Relaxed crystal structures

BaMgP2O7 (P21/c), relaxed in r2SCAN:
{"group": "P2_1/c", "cell": {"a": 5.494, "b": 8.567, "c": 13.722, "beta": 112.14}, "sites": [["Ba", "4e", 0.0569, 0.3737, 0.2967], ["Mg", "4e", 0.3339, 0.1643, 0.1243], ["P", "4e", 0.3047, 0.6848, 0.5182], ["P", "4e", 0.3978, 0.5615, 0.1683], ["O", "4e", 0.0664, 0.655, 0.4189], ["O", "4e", 0.2543, 0.6423, 0.0554], ["O", "4e", 0.2934, 0.6353, 0.2471], ["O", "4e", 0.3094, 0.0978, 0.2917], ["O", "4e", 0.3266, 0.5774, 0.6095], ["O", "4e", 0.3244, 0.1084, 0.6531], ["O", "4e", 0.4385, 0.1888, 0.9997]]}

BaPdP2O7 (Pnma), relaxed in r2SCAN:
{"group": "Pnma", "cell": {"a": 13.947, "b": 6.101, "c": 7.549}, "sites": [["Ba", "4c", 0.2389, 0.25, 0.2503], ["Pd", "4a", 0, 0, 0], ["P", "4c", 0.1196, 0.25, 0.7245], ["P", "4c", 0.416, 0.25, 0.817], ["O", "4c", 0.024, 0.25, 0.6046], ["O", "4c", 0.2047, 0.25, 0.6049], ["O", "4c", 0.3452, 0.25, 0.9639], ["O", "8d", 0.0913, 0.5398, 0.2043], ["O", "8d", 0.1161, 0.0419, 0.841]]}

BaPdP2O7 (P-1), relaxed in r2SCAN:
{"group": "P-1", "cell": {"a": 4.816, "b": 7.084, "c": 9.981, "alpha": 109.09, "beta": 83.57, "gamma": 90.05}, "sites": [["Ba", "2i", 0.2371, 0.7702, 0.0437], ["Pd", "2i", 0.0534, 0.4005, 0.327], ["P", "2i", 0.611, 0.0885, 0.2746], ["P", "2i", 0.6095, 0.6641, 0.2742], ["O", "2i", 0.5305, 0.9008, 0.3276], ["O", "2i", 0.7671, 0.2281, 0.3884], ["O", "2i", 0.7649, 0.6276, 0.3875], ["O", "2i", 0.3291, 0.1635, 0.2499], ["O", "2i", 0.3271, 0.5668, 0.2492], ["O", "2i", 0.7757, 1.0044, 0.1265], ["O", "2i", 0.7744, 0.6122, 0.1262]]}

BaCaMg2P2F2 (P4/nmm), relaxed in r2SCAN:
{"group": "P4/nmm", "origin": 2, "cell": {"a": 4.2, "c": 18.165}, "sites": [["Ba", "2c", 0.25, 0.25, 0.4132], ["Ca", "2c", 0.25, 0.25, 0.9389], ["Mg", "4f", 0.75, 0.25, 0.2314], ["P", "2c", 0.25, 0.25, 0.6865], ["P", "2c", 0.25, 0.25, 0.1489], ["F", "2a", 0.75, 0.25, 0], ["F", "2b", 0.75, 0.25, 0.5]]}
